Relaxed structures from a DFT study of an adlayer of atomic N on Mo(111)

They can include metastable forms and reference structures, such as a clean host or a free molecule. Learned potentials proposed many of the starting structures, and made any amorphous part.

A slab (Mo84N23), relaxed in rev-vdW-DF2 with the first 42 atoms held:
107
Lattice="11.7814 0 0 -5.8907 10.203 0 0 0 25" pbc="T T F"
Mo 9.257 0.486 6
Mo 1.683 1.943 6
Mo 5.891 3.401 6
Mo -1.683 4.859 6
Mo 2.525 6.316 6
Mo 6.732 7.774 6
Mo -0.841 9.231 6
Mo 6.732 0.972 6.909
Mo -0.841 2.429 6.909
Mo 3.366 3.887 6.909
Mo 7.574 5.344 6.909
Mo 0 6.802 6.909
Mo 4.208 8.26 6.909
Mo -3.366 9.717 6.909
Mo 0 0 7.818
Mo 4.208 1.458 7.818
Mo 8.415 2.915 7.818
Mo 0.842 4.373 7.818
Mo 5.049 5.83 7.818
Mo -2.525 7.288 7.818
Mo 1.683 8.745 7.818
Mo 9.257 0.486 8.727
Mo 1.683 1.943 8.727
Mo 5.891 3.401 8.727
Mo -1.683 4.859 8.727
Mo 2.525 6.316 8.727
Mo 6.732 7.774 8.727
Mo -0.841 9.231 8.727
Mo 6.732 0.972 9.636
Mo -0.841 2.429 9.636
Mo 3.366 3.887 9.636
Mo 7.574 5.344 9.636
Mo 0 6.802 9.636
Mo 4.208 8.26 9.636
Mo -3.366 9.717 9.636
Mo 0 0 10.545
Mo 4.208 1.458 10.545
Mo 8.415 2.915 10.545
Mo 0.842 4.373 10.545
Mo 5.049 5.83 10.545
Mo -2.525 7.288 10.545
Mo 1.683 8.745 10.545
Mo 5.895 3.401 11.401
Mo -0.841 9.223 11.414
Mo 9.251 0.5 11.537
Mo 1.662 1.942 11.47
Mo -1.663 4.874 11.532
Mo 2.493 6.36 11.465
Mo 6.72 7.752 11.459
Mo 3.354 3.902 12.339
Mo 4.178 8.274 12.332
Mo -3.412 9.662 12.338
Mo 6.775 0.988 12.382
Mo -0.824 2.45 12.425
Mo 7.62 5.294 12.415
Mo 0.006 6.825 12.447
Mo 11.739 0.01 13.314
Mo 4.141 1.407 13.252
Mo 0.945 4.445 13.262
Mo 4.924 5.837 13.32
Mo -2.536 7.251 13.308
Mo 8.488 2.943 13.371
Mo 1.668 8.861 13.377
Mo 5.848 3.344 13.915
Mo -0.919 9.343 14.05
Mo 1.77 1.811 14.224
Mo 2.484 6.448 14.243
Mo 6.614 7.575 14.151
Mo -1.605 5.07 14.589
Mo 9.321 0.787 14.699
Mo -0.575 2.859 14.998
Mo 4.16 8.617 15.021
Mo -3.603 9.441 15.028
N 4.713 2.195 15.147
Mo 3.383 3.912 15.055
N 5.246 4.864 15.139
N -2.107 8.103 15.149
Mo 6.55 1.064 15.17
N 7.411 2.982 15.235
N 1.324 3.534 15.167
Mo 7.325 5.093 15.173
N 6.114 9.249 15.176
N 2.09 8.167 15.274
Mo 0.147 7.903 15.989
N -0.51 9.885 16.008
N 1.935 0.926 16.134
N 2.859 5.571 16.058
N 6.866 6.795 16.082
N -0.719 6.2 16.165
N 8.053 0.404 16.281
N 10.274 1.722 16.336
N 8.936 4.904 16.331
Mo 0.892 4.988 16.526
Mo 0.027 0.439 16.649
Mo 3.906 1.048 16.589
Mo 4.885 6.154 16.741
Mo -2.789 6.942 16.671
Mo 8.762 2.966 16.795
N 4.091 7.97 16.998
Mo 2.478 8.947 17.175
N 0.959 8.052 17.713
N 0.773 4.382 18.065
N 4.151 1.491 18.17
N 5.083 5.438 18.223
N -2.565 7.509 18.218
N 5.882 10.089 18.214
N 8.255 2.84 18.369

A slab (Mo84N23), relaxed in rev-vdW-DF2 with the first 42 atoms held:
107
Lattice="11.7814 0 0 -5.8907 10.203 0 0 0 25" pbc="T T F"
Mo 9.257 0.486 6
Mo 1.683 1.943 6
Mo 5.891 3.401 6
Mo -1.683 4.859 6
Mo 2.525 6.316 6
Mo 6.732 7.774 6
Mo -0.841 9.231 6
Mo 6.732 0.972 6.909
Mo -0.841 2.429 6.909
Mo 3.366 3.887 6.909
Mo 7.574 5.344 6.909
Mo 0 6.802 6.909
Mo 4.208 8.26 6.909
Mo -3.366 9.717 6.909
Mo 0 0 7.818
Mo 4.208 1.458 7.818
Mo 8.415 2.915 7.818
Mo 0.842 4.373 7.818
Mo 5.049 5.83 7.818
Mo -2.525 7.288 7.818
Mo 1.683 8.745 7.818
Mo 9.257 0.486 8.727
Mo 1.683 1.943 8.727
Mo 5.891 3.401 8.727
Mo -1.683 4.859 8.727
Mo 2.525 6.316 8.727
Mo 6.732 7.774 8.727
Mo -0.841 9.231 8.727
Mo 6.732 0.972 9.636
Mo -0.841 2.429 9.636
Mo 3.366 3.887 9.636
Mo 7.574 5.344 9.636
Mo 0 6.802 9.636
Mo 4.208 8.26 9.636
Mo -3.366 9.717 9.636
Mo 0 0 10.545
Mo 4.208 1.458 10.545
Mo 8.415 2.915 10.545
Mo 0.842 4.373 10.545
Mo 5.049 5.83 10.545
Mo -2.525 7.288 10.545
Mo 1.683 8.745 10.545
Mo 5.893 3.407 11.385
Mo -0.841 9.221 11.424
Mo 9.252 0.494 11.542
Mo 1.661 1.944 11.472
Mo -1.658 4.877 11.531
Mo 2.497 6.356 11.473
Mo 6.711 7.748 11.456
Mo 3.351 3.902 12.338
Mo 4.165 8.272 12.336
Mo -3.422 9.662 12.344
Mo 6.79 0.982 12.377
Mo -0.817 2.455 12.433
Mo 7.633 5.305 12.403
Mo 0.002 6.829 12.452
Mo 4.152 1.41 13.222
Mo 11.719 0.01 13.318
Mo 0.961 4.457 13.277
Mo 4.917 5.828 13.334
Mo -2.536 7.255 13.319
Mo 8.49 2.952 13.36
Mo 1.652 8.836 13.423
Mo 5.859 3.381 13.874
Mo 6.606 7.569 14.133
Mo -0.937 9.359 14.068
Mo 1.79 1.847 14.208
Mo 2.509 6.388 14.262
Mo 9.337 0.767 14.648
Mo -1.591 5.088 14.586
N 4.841 2.102 14.996
Mo -0.568 2.877 15.037
Mo 4.135 8.579 15.038
Mo -3.652 9.445 15.028
Mo 6.619 1.043 15.158
N 7.406 2.988 15.218
N 1.321 3.567 15.167
N 5.244 4.848 15.166
Mo 7.344 5.106 15.163
N -2.138 8.143 15.166
N 6.078 9.23 15.164
N 2.073 8.116 15.317
Mo 3.433 3.857 15.368
Mo 0.134 7.992 16.046
N -0.57 9.991 16.041
N 1.815 0.92 16.111
N 6.873 6.799 16.074
N 2.858 5.606 16.151
N -0.709 6.27 16.153
N 8.088 0.348 16.263
Mo 3.732 1.272 16.333
N 10.229 1.732 16.31
N -2.823 4.918 16.332
Mo 0.865 5.023 16.534
Mo -0.059 0.407 16.648
Mo -2.802 6.954 16.667
Mo 8.73 2.983 16.782
Mo 4.912 6.167 16.773
N 4.118 7.973 17.023
N 3.572 2.894 17.111
Mo 2.494 8.938 17.204
N 0.905 8.185 17.776
N 0.685 4.412 18.064
N -2.591 7.524 18.216
N 5.778 10.091 18.228
N 8.17 2.833 18.337
N 5.174 5.512 18.274

A slab (Mo84N24), relaxed in rev-vdW-DF2 with the first 42 atoms held:
108
Lattice="11.7814 0 0 -5.8907 10.203 0 0 0 25" pbc="T T F"
Mo 9.257 0.486 6
Mo 1.683 1.943 6
Mo 5.891 3.401 6
Mo -1.683 4.859 6
Mo 2.525 6.316 6
Mo 6.732 7.774 6
Mo -0.841 9.231 6
Mo 6.732 0.972 6.909
Mo -0.841 2.429 6.909
Mo 3.366 3.887 6.909
Mo 7.574 5.344 6.909
Mo 0 6.802 6.909
Mo 4.208 8.26 6.909
Mo -3.366 9.717 6.909
Mo 0 0 7.818
Mo 4.208 1.458 7.818
Mo 8.415 2.915 7.818
Mo 0.842 4.373 7.818
Mo 5.049 5.83 7.818
Mo -2.525 7.288 7.818
Mo 1.683 8.745 7.818
Mo 9.257 0.486 8.727
Mo 1.683 1.943 8.727
Mo 5.891 3.401 8.727
Mo -1.683 4.859 8.727
Mo 2.525 6.316 8.727
Mo 6.732 7.774 8.727
Mo -0.841 9.231 8.727
Mo 6.732 0.972 9.636
Mo -0.841 2.429 9.636
Mo 3.366 3.887 9.636
Mo 7.574 5.344 9.636
Mo 0 6.802 9.636
Mo 4.208 8.26 9.636
Mo -3.366 9.717 9.636
Mo 0 0 10.545
Mo 4.208 1.458 10.545
Mo 8.415 2.915 10.545
Mo 0.842 4.373 10.545
Mo 5.049 5.83 10.545
Mo -2.525 7.288 10.545
Mo 1.683 8.745 10.545
Mo 1.672 1.937 11.447
Mo 5.897 3.397 11.432
Mo -0.839 9.229 11.399
Mo 9.248 0.509 11.541
Mo -1.676 4.874 11.534
Mo 2.495 6.36 11.46
Mo 6.71 7.76 11.455
Mo 3.367 3.895 12.34
Mo 4.182 8.272 12.341
Mo -3.396 9.658 12.318
Mo 6.789 1.004 12.403
Mo -0.832 2.454 12.401
Mo 7.599 5.312 12.419
Mo 0.009 6.807 12.428
Mo 0.963 4.425 13.232
Mo 11.743 0.032 13.305
Mo 4.142 1.399 13.288
Mo 4.917 5.837 13.326
Mo -2.565 7.276 13.27
Mo 8.473 2.979 13.39
Mo 1.672 8.866 13.362
Mo 5.848 3.339 13.974
Mo -0.907 9.316 14.02
Mo 1.77 1.771 14.201
Mo 2.485 6.455 14.231
Mo 6.595 7.643 14.153
Mo -1.585 5.177 14.712
Mo 9.275 0.878 14.784
Mo -0.609 2.95 14.966
Mo 3.404 3.887 15.044
Mo 4.136 8.694 15.027
N 1.34 3.508 15.124
N -1.973 7.937 15.066
Mo 6.495 1.106 15.226
N 4.63 2.138 15.223
N 5.234 4.877 15.159
Mo 7.301 5.184 15.169
N 6.116 9.328 15.163
Mo -3.552 9.409 15.18
N 7.45 3.051 15.287
N 2.067 8.183 15.256
N -0.461 9.823 15.946
Mo 0.123 7.796 15.982
N 1.915 1.049 16.099
N 2.872 5.56 16.05
N 6.703 6.872 16.11
N -0.529 6.053 16.19
N 8.01 0.403 16.32
N -2.857 5.243 16.347
N 10.244 1.856 16.353
Mo 0.005 0.546 16.611
Mo 1.01 4.883 16.584
Mo 3.923 0.784 16.826
Mo 8.831 3.253 16.788
Mo 4.792 6.185 16.759
N 4.033 8.017 17.007
N -2.826 9.153 17.035
Mo -3.307 7.198 17.076
Mo 2.395 8.944 17.16
N 0.891 8 17.706
N 0.923 4.283 18.133
N 5.866 10.126 18.15
N 4.971 5.453 18.237
N 4.365 1.273 18.351
N 8.319 3.099 18.356
N -3.589 6.965 18.686

A slab (Mo84N24), relaxed in rev-vdW-DF2 with the first 42 atoms held:
108
Lattice="11.7814 0 0 -5.8907 10.203 0 0 0 25" pbc="T T F"
Mo 9.257 0.486 6
Mo 1.683 1.943 6
Mo 5.891 3.401 6
Mo -1.683 4.859 6
Mo 2.525 6.316 6
Mo 6.732 7.774 6
Mo -0.841 9.231 6
Mo 6.732 0.972 6.909
Mo -0.841 2.429 6.909
Mo 3.366 3.887 6.909
Mo 7.574 5.344 6.909
Mo 0 6.802 6.909
Mo 4.208 8.26 6.909
Mo -3.366 9.717 6.909
Mo 0 0 7.818
Mo 4.208 1.458 7.818
Mo 8.415 2.915 7.818
Mo 0.842 4.373 7.818
Mo 5.049 5.83 7.818
Mo -2.525 7.288 7.818
Mo 1.683 8.745 7.818
Mo 9.257 0.486 8.727
Mo 1.683 1.943 8.727
Mo 5.891 3.401 8.727
Mo -1.683 4.859 8.727
Mo 2.525 6.316 8.727
Mo 6.732 7.774 8.727
Mo -0.841 9.231 8.727
Mo 6.732 0.972 9.636
Mo -0.841 2.429 9.636
Mo 3.366 3.887 9.636
Mo 7.574 5.344 9.636
Mo 0 6.802 9.636
Mo 4.208 8.26 9.636
Mo -3.366 9.717 9.636
Mo 0 0 10.545
Mo 4.208 1.458 10.545
Mo 8.415 2.915 10.545
Mo 0.842 4.373 10.545
Mo 5.049 5.83 10.545
Mo -2.525 7.288 10.545
Mo 1.683 8.745 10.545
Mo 5.876 3.384 11.435
Mo -0.844 9.244 11.377
Mo 9.282 0.526 11.532
Mo 1.658 1.957 11.451
Mo -1.663 4.842 11.513
Mo 2.525 6.34 11.491
Mo 6.688 7.749 11.459
Mo 4.225 8.286 12.34
Mo -3.422 9.702 12.285
Mo 6.816 0.99 12.382
Mo 3.333 3.907 12.38
Mo 7.569 5.238 12.403
Mo 0.034 6.859 12.429
Mo -0.821 2.429 12.471
Mo -2.633 7.289 13.102
Mo 4.078 1.403 13.264
Mo 0.907 4.407 13.305
Mo -5.847 10.175 13.328
Mo 4.96 5.811 13.395
Mo 1.725 8.902 13.38
Mo 8.494 2.994 13.491
Mo -0.907 9.302 13.942
Mo 5.752 3.274 14.001
Mo 1.693 1.907 14.228
Mo 6.78 7.491 14.225
Mo 2.515 6.551 14.284
N 0.485 6.179 14.368
Mo 9.339 0.574 14.507
Mo -1.443 5.622 14.712
N -1.902 7.789 14.911
Mo 4.358 8.431 14.994
N 4.834 1.82 15.096
Mo -0.734 2.998 15.135
Mo -3.477 9.49 15.064
Mo 6.663 0.877 15.162
N 5.232 4.801 15.226
Mo 7.439 4.932 15.226
N 6.257 9.18 15.192
N 7.216 2.871 15.326
N 1.195 3.634 15.262
N 9.305 4.049 15.316
Mo 3.387 3.799 15.584
Mo 0.02 7.696 15.794
N 2.013 0.996 16.039
N -0.395 9.686 15.952
N 10.365 1.51 16.237
N 2.851 5.633 16.161
N 7.007 6.642 16.231
N 8.14 0.484 16.458
Mo 0.173 0.407 16.628
Mo -2.898 7.233 16.579
Mo 2.369 8.753 16.595
N -1.08 6.161 16.694
Mo 8.698 2.536 16.753
Mo 0.834 5.157 16.791
Mo 4.894 6.119 16.774
Mo 4.042 0.783 16.891
N 4.121 8.054 16.929
N 3.538 2.826 17.009
N -2.807 8.994 17.033
N 1.172 7.432 17.309
N 0.871 4.361 18.233
N -5.634 10.153 18.219
N 8.603 3.047 18.329
N 5.049 5.507 18.305
N 4.665 0.735 18.432

A slab (Mo84N24), relaxed in rev-vdW-DF2 with the first 42 atoms held:
108
Lattice="11.7814 0 0 -5.8907 10.203 0 0 0 25" pbc="T T F"
Mo 9.257 0.486 6
Mo 1.683 1.943 6
Mo 5.891 3.401 6
Mo -1.683 4.859 6
Mo 2.525 6.316 6
Mo 6.732 7.774 6
Mo -0.841 9.231 6
Mo 6.732 0.972 6.909
Mo -0.841 2.429 6.909
Mo 3.366 3.887 6.909
Mo 7.574 5.344 6.909
Mo 0 6.802 6.909
Mo 4.208 8.26 6.909
Mo -3.366 9.717 6.909
Mo 0 0 7.818
Mo 4.208 1.458 7.818
Mo 8.415 2.915 7.818
Mo 0.842 4.373 7.818
Mo 5.049 5.83 7.818
Mo -2.525 7.288 7.818
Mo 1.683 8.745 7.818
Mo 9.257 0.486 8.727
Mo 1.683 1.943 8.727
Mo 5.891 3.401 8.727
Mo -1.683 4.859 8.727
Mo 2.525 6.316 8.727
Mo 6.732 7.774 8.727
Mo -0.841 9.231 8.727
Mo 6.732 0.972 9.636
Mo -0.841 2.429 9.636
Mo 3.366 3.887 9.636
Mo 7.574 5.344 9.636
Mo 0 6.802 9.636
Mo 4.208 8.26 9.636
Mo -3.366 9.717 9.636
Mo 0 0 10.545
Mo 4.208 1.458 10.545
Mo 8.415 2.915 10.545
Mo 0.842 4.373 10.545
Mo 5.049 5.83 10.545
Mo -2.525 7.288 10.545
Mo 1.683 8.745 10.545
Mo 1.672 1.937 11.447
Mo 5.897 3.397 11.432
Mo -0.839 9.229 11.399
Mo 9.248 0.509 11.541
Mo -1.675 4.874 11.534
Mo 2.494 6.36 11.46
Mo 6.711 7.76 11.455
Mo 3.367 3.895 12.34
Mo 4.182 8.272 12.34
Mo -3.396 9.658 12.318
Mo 6.789 1.004 12.403
Mo -0.832 2.455 12.401
Mo 7.599 5.312 12.419
Mo 0.009 6.807 12.428
Mo 0.963 4.425 13.232
Mo 11.743 0.033 13.305
Mo 4.142 1.399 13.287
Mo 4.917 5.837 13.326
Mo -2.565 7.276 13.27
Mo 8.474 2.979 13.39
Mo 1.672 8.866 13.362
Mo 5.848 3.339 13.974
Mo -0.907 9.316 14.02
Mo 1.77 1.771 14.202
Mo 2.485 6.455 14.231
Mo 6.595 7.643 14.152
Mo -1.585 5.178 14.714
Mo 9.275 0.878 14.784
Mo -0.61 2.951 14.967
Mo 3.404 3.887 15.045
Mo 4.137 8.694 15.026
N 1.34 3.507 15.125
N -1.971 7.936 15.065
Mo 6.495 1.106 15.226
N 4.63 2.138 15.223
N 5.234 4.877 15.159
Mo 7.301 5.183 15.169
N 6.116 9.328 15.162
Mo -3.551 9.408 15.18
N 7.45 3.05 15.287
N 2.068 8.183 15.255
N -0.461 9.823 15.946
Mo 0.124 7.795 15.981
N 1.915 1.048 16.099
N 2.872 5.56 16.051
N 6.703 6.873 16.109
N -0.531 6.053 16.193
N 8.009 0.404 16.32
N -2.858 5.242 16.349
N 10.245 1.856 16.353
Mo 0.005 0.545 16.61
Mo 1.01 4.883 16.584
Mo 3.922 0.784 16.825
Mo 8.83 3.251 16.788
Mo 4.792 6.185 16.759
N 4.032 8.017 17.006
N -2.826 9.153 17.035
Mo -3.307 7.197 17.077
Mo 2.396 8.944 17.16
N 0.891 8.001 17.706
N 0.923 4.281 18.132
N 5.865 10.125 18.149
N 4.973 5.454 18.237
N 4.363 1.273 18.351
N 8.319 3.095 18.356
N -3.593 6.968 18.686

A slab (Mo84N24), relaxed in rev-vdW-DF2 with the first 42 atoms held:
108
Lattice="11.7814 0 0 -5.8907 10.203 0 0 0 25" pbc="T T F"
Mo 9.257 0.486 6
Mo 1.683 1.943 6
Mo 5.891 3.401 6
Mo -1.683 4.859 6
Mo 2.525 6.316 6
Mo 6.732 7.774 6
Mo -0.841 9.231 6
Mo 6.732 0.972 6.909
Mo -0.841 2.429 6.909
Mo 3.366 3.887 6.909
Mo 7.574 5.344 6.909
Mo 0 6.802 6.909
Mo 4.208 8.26 6.909
Mo -3.366 9.717 6.909
Mo 0 0 7.818
Mo 4.208 1.458 7.818
Mo 8.415 2.915 7.818
Mo 0.842 4.373 7.818
Mo 5.049 5.83 7.818
Mo -2.525 7.288 7.818
Mo 1.683 8.745 7.818
Mo 9.257 0.486 8.727
Mo 1.683 1.943 8.727
Mo 5.891 3.401 8.727
Mo -1.683 4.859 8.727
Mo 2.525 6.316 8.727
Mo 6.732 7.774 8.727
Mo -0.841 9.231 8.727
Mo 6.732 0.972 9.636
Mo -0.841 2.429 9.636
Mo 3.366 3.887 9.636
Mo 7.574 5.344 9.636
Mo 0 6.802 9.636
Mo 4.208 8.26 9.636
Mo -3.366 9.717 9.636
Mo 0 0 10.545
Mo 4.208 1.458 10.545
Mo 8.415 2.915 10.545
Mo 0.842 4.373 10.545
Mo 5.049 5.83 10.545
Mo -2.525 7.288 10.545
Mo 1.683 8.745 10.545
Mo 5.88 3.389 11.421
Mo -0.837 9.243 11.386
Mo 9.267 0.51 11.536
Mo 1.651 1.956 11.463
Mo -1.662 4.861 11.546
Mo 2.508 6.348 11.454
Mo 6.716 7.75 11.465
Mo 4.206 8.263 12.331
Mo -3.423 9.691 12.308
Mo 6.794 0.996 12.368
Mo 3.345 3.885 12.35
Mo 7.595 5.281 12.406
Mo 0.012 6.832 12.437
Mo -0.825 2.462 12.457
Mo -2.549 7.246 13.215
Mo 11.755 0.002 13.324
Mo 4.095 1.435 13.306
Mo 0.957 4.458 13.289
Mo 4.945 5.794 13.34
Mo 1.729 8.832 13.332
Mo 8.452 2.943 13.393
Mo 5.822 3.299 13.958
Mo -0.895 9.394 13.959
Mo 1.711 1.887 14.229
Mo 2.544 6.33 14.22
Mo 6.675 7.577 14.202
Mo 9.345 0.801 14.733
Mo -1.669 5.098 14.671
N -2.001 8.049 14.922
Mo 4.177 8.603 15.012
Mo -0.576 2.946 15.078
Mo -3.556 9.488 15.098
Mo 6.626 0.991 15.18
N 4.803 1.955 15.169
N 1.318 3.642 15.231
N 5.199 4.793 15.195
Mo 7.266 5.085 15.172
N 2.115 8.069 15.186
N 6.136 9.259 15.177
N 7.411 2.963 15.273
Mo 3.426 3.659 15.655
Mo 0.112 7.793 15.726
N -0.417 9.766 15.958
N 1.937 0.984 16.082
N 2.877 5.571 16.128
N -0.873 6.22 16.207
N 6.785 6.795 16.159
N 8.08 0.215 16.261
N 10.233 1.777 16.354
N 8.828 5.023 16.403
Mo -2.966 7.162 16.391
Mo 0.028 0.476 16.607
Mo 0.849 5.16 16.649
Mo 8.741 3.075 16.82
Mo 4.869 6.127 16.776
Mo 3.98 0.736 16.947
N 4.088 7.993 16.989
N -2.862 8.926 17.036
Mo 2.384 8.709 17.131
N 3.438 2.789 17.151
N 1.054 7.436 17.45
N 0.672 4.429 18.13
N 5.942 10.101 18.163
N 5.062 5.497 18.3
N 8.178 2.865 18.367
N 4.599 0.625 18.484

A slab (Mo84N25), relaxed in rev-vdW-DF2 with the first 42 atoms held:
109
Lattice="11.7814 0 0 -5.8907 10.203 0 0 0 25" pbc="T T F"
Mo 9.257 0.486 6
Mo 1.683 1.943 6
Mo 5.891 3.401 6
Mo -1.683 4.859 6
Mo 2.525 6.316 6
Mo 6.732 7.774 6
Mo -0.841 9.231 6
Mo 6.732 0.972 6.909
Mo -0.841 2.429 6.909
Mo 3.366 3.887 6.909
Mo 7.574 5.344 6.909
Mo 0 6.802 6.909
Mo 4.208 8.26 6.909
Mo -3.366 9.717 6.909
Mo 0 0 7.818
Mo 4.208 1.458 7.818
Mo 8.415 2.915 7.818
Mo 0.842 4.373 7.818
Mo 5.049 5.83 7.818
Mo -2.525 7.288 7.818
Mo 1.683 8.745 7.818
Mo 9.257 0.486 8.727
Mo 1.683 1.943 8.727
Mo 5.891 3.401 8.727
Mo -1.683 4.859 8.727
Mo 2.525 6.316 8.727
Mo 6.732 7.774 8.727
Mo -0.841 9.231 8.727
Mo 6.732 0.972 9.636
Mo -0.841 2.429 9.636
Mo 3.366 3.887 9.636
Mo 7.574 5.344 9.636
Mo 0 6.802 9.636
Mo 4.208 8.26 9.636
Mo -3.366 9.717 9.636
Mo 0 0 10.545
Mo 4.208 1.458 10.545
Mo 8.415 2.915 10.545
Mo 0.842 4.373 10.545
Mo 5.049 5.83 10.545
Mo -2.525 7.288 10.545
Mo 1.683 8.745 10.545
Mo 1.67 1.939 11.444
Mo 5.894 3.403 11.428
Mo -0.837 9.235 11.397
Mo 9.243 0.503 11.541
Mo -1.676 4.873 11.53
Mo 2.505 6.355 11.46
Mo 6.71 7.754 11.458
Mo 3.374 3.884 12.333
Mo 4.181 8.27 12.344
Mo -3.405 9.659 12.32
Mo 6.791 0.991 12.393
Mo -0.832 2.453 12.404
Mo 7.611 5.311 12.415
Mo 0.001 6.814 12.411
Mo 0.994 4.436 13.237
Mo 11.735 0.022 13.304
Mo 4.138 1.416 13.297
Mo 4.917 5.813 13.349
Mo -2.559 7.276 13.277
Mo 8.452 2.971 13.389
Mo 1.677 8.819 13.384
Mo 5.85 3.355 13.966
Mo -0.915 9.312 13.994
Mo 1.753 1.796 14.194
Mo 2.513 6.374 14.237
Mo 6.607 7.628 14.152
Mo -1.604 5.133 14.613
Mo 9.308 0.838 14.746
Mo -0.593 2.927 14.962
Mo 4.124 8.65 15.043
N 4.808 2 15.14
N 1.363 3.534 15.128
N -1.992 7.978 15.076
N 6.109 9.299 15.148
Mo 6.583 1.07 15.19
N 5.214 4.842 15.204
Mo 7.308 5.187 15.181
Mo -3.547 9.453 15.184
N 7.461 3.047 15.295
N 2.038 8.113 15.282
Mo 3.463 3.679 15.598
N -0.476 9.853 15.906
N -0.501 6.077 16.001
Mo 0.083 7.853 16.029
N 1.853 1.012 16.062
N 2.858 5.571 16.139
N 6.706 6.864 16.125
N 8.063 0.344 16.312
N 10.234 1.849 16.335
N -2.819 5.261 16.317
Mo -0.024 0.505 16.595
Mo 0.96 4.904 16.586
Mo 8.853 3.275 16.78
Mo 4.787 6.185 16.788
Mo 3.996 0.786 17.013
N 4.04 8.026 17.037
N 3.442 2.828 17.113
Mo -3.295 7.221 17.064
N -2.848 9.19 17.057
Mo 2.388 8.91 17.178
N 0.826 8.021 17.742
N 0.722 4.361 18.14
N 5.875 10.09 18.138
N 8.33 3.128 18.346
N 5.018 5.528 18.294
N 4.824 0.739 18.454
N -3.548 6.95 18.673

A slab (Mo84N25), relaxed in rev-vdW-DF2 with the first 42 atoms held:
109
Lattice="11.7814 0 0 -5.8907 10.203 0 0 0 25" pbc="T T F"
Mo 9.257 0.486 6
Mo 1.683 1.943 6
Mo 5.891 3.401 6
Mo -1.683 4.859 6
Mo 2.525 6.316 6
Mo 6.732 7.774 6
Mo -0.841 9.231 6
Mo 6.732 0.972 6.909
Mo -0.841 2.429 6.909
Mo 3.366 3.887 6.909
Mo 7.574 5.344 6.909
Mo 0 6.802 6.909
Mo 4.208 8.26 6.909
Mo -3.366 9.717 6.909
Mo 0 0 7.818
Mo 4.208 1.458 7.818
Mo 8.415 2.915 7.818
Mo 0.842 4.373 7.818
Mo 5.049 5.83 7.818
Mo -2.525 7.288 7.818
Mo 1.683 8.745 7.818
Mo 9.257 0.486 8.727
Mo 1.683 1.943 8.727
Mo 5.891 3.401 8.727
Mo -1.683 4.859 8.727
Mo 2.525 6.316 8.727
Mo 6.732 7.774 8.727
Mo -0.841 9.231 8.727
Mo 6.732 0.972 9.636
Mo -0.841 2.429 9.636
Mo 3.366 3.887 9.636
Mo 7.574 5.344 9.636
Mo 0 6.802 9.636
Mo 4.208 8.26 9.636
Mo -3.366 9.717 9.636
Mo 0 0 10.545
Mo 4.208 1.458 10.545
Mo 8.415 2.915 10.545
Mo 0.842 4.373 10.545
Mo 5.049 5.83 10.545
Mo -2.525 7.288 10.545
Mo 1.683 8.745 10.545
Mo 1.67 1.939 11.444
Mo 5.894 3.403 11.428
Mo -0.837 9.236 11.397
Mo 9.243 0.503 11.54
Mo -1.676 4.873 11.531
Mo 2.505 6.355 11.46
Mo 6.71 7.753 11.458
Mo 3.374 3.885 12.332
Mo 4.181 8.269 12.344
Mo -3.405 9.659 12.319
Mo 6.791 0.991 12.393
Mo -0.831 2.453 12.404
Mo 7.611 5.311 12.415
Mo 0.001 6.814 12.412
Mo 0.993 4.436 13.237
Mo 11.735 0.02 13.304
Mo 4.138 1.417 13.297
Mo 4.917 5.813 13.349
Mo -2.558 7.276 13.277
Mo 8.452 2.972 13.389
Mo 1.677 8.818 13.384
Mo 5.85 3.354 13.965
Mo -0.915 9.314 13.994
Mo 1.753 1.795 14.194
Mo 2.513 6.372 14.238
Mo 6.608 7.627 14.152
Mo -1.603 5.133 14.616
Mo 9.309 0.835 14.742
Mo -0.591 2.927 14.964
Mo 4.124 8.647 15.043
N 4.808 2 15.141
N 1.364 3.533 15.127
N -1.992 7.977 15.075
N 6.11 9.297 15.148
Mo 6.584 1.07 15.189
N 5.214 4.84 15.204
Mo 7.307 5.186 15.181
Mo -3.547 9.452 15.184
N 7.459 3.046 15.295
N 2.04 8.112 15.282
Mo 3.463 3.676 15.599
N -0.476 9.854 15.906
N -0.502 6.078 16.007
Mo 0.084 7.853 16.026
N 1.852 1.012 16.061
N 2.857 5.568 16.14
N 6.705 6.863 16.125
N 8.063 0.341 16.308
N 10.233 1.847 16.331
N -2.82 5.261 16.317
Mo -0.025 0.502 16.594
Mo 0.958 4.903 16.586
Mo 8.854 3.274 16.779
Mo 4.787 6.183 16.788
Mo 3.996 0.784 17.014
N 4.04 8.024 17.037
N 3.44 2.826 17.115
Mo -3.296 7.22 17.064
N -2.849 9.189 17.056
Mo 2.388 8.909 17.179
N 0.825 8.023 17.74
N 0.724 4.362 18.141
N 5.874 10.09 18.138
N 8.337 3.127 18.346
N 5.017 5.526 18.294
N 4.822 0.735 18.455
N -3.549 6.948 18.673
